Relaxed crystal structures

HfNi6Si4 (R-3m), relaxed in r2SCAN:
{"group": "R-3m", "cell": {"a": 4.887, "c": 18.757}, "sites": [["Hf", "3a", 0, 0, 0], ["Ni", "18h", 0.4982, 0.5018, 0.0998], ["Si", "6c", 0, 0, 0.3318], ["Si", "6c", 0, 0, 0.136]]}

NiSi2 (Fm-3m), relaxed in revTPSS:
{"group": "Fm-3m", "cell": {"a": 5.374}, "sites": [["Ni", "4a", 0, 0, 0], ["Si", "8c", 0.25, 0.25, 0.25]]}

Ti4NiSi (P4/mcc), relaxed in r2SCAN:
{"group": "P4/mcc", "cell": {"a": 6.095, "c": 4.926}, "sites": [["Ti", "8m", 0.155, 0.3379, 0], ["Ni", "2a", 0, 0, 0.25], ["Si", "2c", 0.5, 0.5, 0.25]]}
